Relaxed structures: P63mc AlN(11-20) on Pna21 ZnGeN2(010)

1 cell of AlN(11-20) on 1 of ZnGeN2(010), with [0001] along [001]; the film is strained by +4.2% and +1.2% in the plane and −1.1% along its normal. The learned potential PET-MAD placed the film on the substrate, for up to three pairs of terminations. DFT then relaxed up to 6 Å on each side of the interface, with the rest of the substrate held and the rest of the film rigid, and the same atoms of each slab alone.

The interface (24 Al, 12 Ge, 48 N and 12 Zn atoms), relaxed in r2SCAN+rVV10:
96
Lattice="5.1819 0 0 0 5.4392 0 0 0 50.4" pbc="T T F"
N 3.163 2.27 7.138
N 0.75 0.405 7.42
Zn 5.032 2.155 7.443
Ge 2.498 0.713 7.583
Zn 2.579 3.211 8.833
N 3.332 5.062 8.791
Ge 0.012 5.018 8.888
N 0.553 3.254 8.994
N 0.553 0.531 10.413
Ge 5.174 2.307 10.512
Zn 2.589 0.462 10.552
N 3.313 2.367 10.591
N 0.731 3.08 12.017
Ge 2.591 3.138 12.112
Zn 0.004 4.986 12.105
N 3.152 4.909 12.209
N 3.152 2.189 13.617
Ge 2.591 0.418 13.714
Zn 0.004 2.267 13.721
N 0.731 0.36 13.809
N 3.322 5.079 15.227
Zn 2.595 3.172 15.315
Ge 0 5.021 15.322
N 0.561 3.25 15.418
N 0.561 0.53 16.827
Zn 2.595 0.453 16.931
Ge 0 2.301 16.923
N 3.322 2.36 17.019
N 0.731 3.08 18.437
Ge 2.591 3.138 18.532
Zn 0.004 4.986 18.524
N 3.152 4.909 18.628
N 3.152 2.189 20.037
Ge 2.59 0.419 20.127
Zn 0.004 2.266 20.14
N 0.731 0.362 20.22
N 3.321 5.076 21.629
Zn 2.598 3.176 21.733
Ge 5.177 5.027 21.731
N 0.565 3.258 21.845
N 0.561 0.536 23.223
Zn 2.592 0.444 23.338
Ge 5.18 2.298 23.332
N 3.32 2.349 23.43
N 0.725 3.046 24.896
Ge 2.628 3.177 24.93
Zn 5.175 5.017 24.939
N 3.144 4.922 25
Al 2.578 0.433 26.496
Al 0.046 2.237 26.495
N 3.269 2.253 26.464
N 0.695 0.506 26.57
N 0.675 3.196 28.003
Al 2.615 3.194 28.025
Al 0.025 4.995 28.022
N 3.267 4.979 28.029
Al 0.034 2.264 29.546
N 3.265 2.258 29.539
N 0.672 0.468 29.567
Al 2.614 0.458 29.556
N 0.674 3.185 31.08
Al 2.621 3.179 31.083
Al 0.028 4.985 31.088
N 3.264 4.976 31.086
N 0.673 0.465 32.617
Al 2.62 0.459 32.617
Al 0.029 2.264 32.617
N 3.264 2.258 32.617
N 0.673 3.184 34.151
Al 2.62 3.179 34.15
Al 0.029 4.983 34.151
N 3.264 4.978 34.151
N 0.673 0.465 35.684
Al 2.62 0.459 35.684
Al 0.029 2.264 35.685
N 3.264 2.258 35.685
N 0.673 3.184 37.218
Al 2.62 3.179 37.218
Al 0.029 4.983 37.218
N 3.264 4.978 37.218
N 0.677 0.466 38.749
Al 2.621 0.46 38.748
Al 0.028 2.262 38.748
N 3.267 2.256 38.749
N 0.674 3.175 40.281
Al 2.623 3.182 40.262
Al 0.032 4.979 40.262
N 3.265 4.987 40.281
N 0.689 0.469 41.831
N 3.278 2.254 41.832
Al 2.635 0.472 41.864
Al 0.042 2.251 41.865
Al 2.515 3.357 43.13
Al 5.106 4.805 43.128
N 0.741 3.214 43.288
N 3.332 4.948 43.287

The strained slab of P63mc AlN(11-20) alone (24 Al and 24 N atoms), relaxed in r2SCAN+rVV10:
48
Lattice="5.1819 0 0 0 5.4392 0 0 0 30.24" pbc="T T F"
N 0.741 0.494 6.736
N 3.332 2.229 6.736
Al 2.52 0.635 6.896
Al 5.111 2.089 6.896
N 0.691 3.188 8.202
Al 2.639 3.19 8.165
Al 0.048 4.973 8.165
N 3.282 4.975 8.202
N 0.674 0.457 9.753
Al 2.625 0.462 9.766
Al 0.035 2.261 9.766
N 3.266 2.266 9.753
N 0.679 3.186 11.287
Al 2.625 3.179 11.283
Al 0.034 4.984 11.283
N 3.27 4.977 11.287
N 0.677 0.465 12.819
Al 2.624 0.46 12.819
Al 0.033 2.264 12.819
N 3.268 2.259 12.819
N 0.677 3.185 14.353
Al 2.624 3.179 14.353
Al 0.033 4.984 14.353
N 3.268 4.979 14.353
N 0.677 0.465 15.887
Al 2.624 0.46 15.887
Al 0.033 2.264 15.887
N 3.268 2.259 15.887
N 0.677 3.185 17.421
Al 2.624 3.179 17.421
Al 0.033 4.984 17.421
N 3.268 4.979 17.421
N 0.681 0.467 18.951
Al 2.624 0.461 18.95
Al 0.032 2.263 18.95
N 3.27 2.257 18.952
N 0.677 3.175 20.483
Al 2.627 3.183 20.464
Al 0.036 4.98 20.464
N 3.268 4.987 20.483
N 0.692 0.47 22.034
N 3.281 2.255 22.035
Al 2.639 0.472 22.066
Al 0.046 2.252 22.068
Al 2.519 3.358 23.332
Al 5.11 4.806 23.33
N 0.745 3.214 23.49
N 3.335 4.948 23.49

The interface (24 Al, 12 Ge, 48 N and 12 Zn atoms), relaxed in r2SCAN+rVV10:
96
Lattice="5.1819 0 0 0 5.4392 0 0 0 50.4" pbc="T T F"
N 0.705 3.039 7.146
N 3.161 4.91 7.399
Zn 5.066 4.74 7.465
Ge 2.374 3.295 7.555
N 3.169 2.18 8.771
Zn 5.179 2.222 8.826
Ge 2.58 0.425 8.876
N 0.723 0.347 8.981
N 3.314 5.092 10.405
Zn 2.585 3.19 10.533
Ge 5.177 5.018 10.511
N 0.551 3.241 10.585
N 0.561 0.53 12.003
Zn 2.595 0.453 12.107
Ge 0 2.301 12.1
N 3.322 2.36 12.195
N 0.731 3.08 13.613
Ge 2.591 3.138 13.708
Zn 0.004 4.986 13.701
N 3.152 4.909 13.805
N 3.152 2.189 15.213
Ge 2.591 0.418 15.31
Zn 0.004 2.267 15.317
N 0.731 0.36 15.405
N 3.322 5.079 16.823
Zn 2.595 3.172 16.911
Ge 0 5.021 16.918
N 0.561 3.25 17.015
N 0.561 0.53 18.423
Zn 2.595 0.453 18.527
Ge 0 2.301 18.52
N 3.322 2.36 18.615
N 0.731 3.08 20.033
Ge 2.591 3.136 20.123
Zn 0.004 4.984 20.124
N 3.152 4.905 20.213
N 3.155 2.183 21.615
Ge 2.6 0.415 21.719
Zn 0.001 2.259 21.728
N 0.739 0.357 21.837
N 3.328 5.065 23.215
Zn 2.605 3.159 23.324
Ge 5.18 5.002 23.329
N 0.571 3.234 23.429
N 0.539 0.489 24.895
Zn 2.62 0.453 24.935
Ge 5.14 2.303 24.921
N 3.309 2.336 24.983
N 0.68 3.169 26.452
Al 2.642 3.183 26.487
Al 5.163 4.986 26.487
N 3.288 4.923 26.565
Al 2.623 0.446 28.012
N 0.675 0.459 27.993
Al 0.014 2.247 28.02
N 3.263 2.242 28.024
N 0.671 3.185 29.53
Al 2.622 3.178 29.546
Al 0.021 4.984 29.541
N 3.261 4.975 29.561
N 0.671 0.469 31.07
Al 2.618 0.462 31.08
Al 0.025 2.267 31.076
N 3.262 2.26 31.08
N 0.67 3.189 32.609
Al 2.617 3.183 32.609
Al 0.026 4.988 32.609
N 3.261 4.982 32.609
N 0.67 0.469 34.143
Al 2.617 0.463 34.143
Al 0.026 2.268 34.143
N 3.261 2.263 34.143
N 0.67 3.189 35.677
Al 2.617 3.183 35.676
Al 0.026 4.988 35.677
N 3.261 4.982 35.677
N 0.67 0.469 37.211
Al 2.617 0.463 37.21
Al 0.026 2.268 37.211
N 3.261 2.263 37.211
N 0.674 3.19 38.741
Al 2.618 3.184 38.74
Al 0.025 4.986 38.74
N 3.264 4.98 38.742
N 0.671 0.459 40.273
Al 2.62 0.467 40.254
Al 0.029 2.264 40.254
N 3.262 2.271 40.273
N 0.686 3.193 41.824
N 3.275 4.978 41.825
Al 2.632 3.196 41.856
Al 0.039 4.975 41.858
Al 2.513 0.642 43.122
Al 5.103 2.09 43.12
N 0.738 0.499 43.28
N 3.329 2.233 43.28
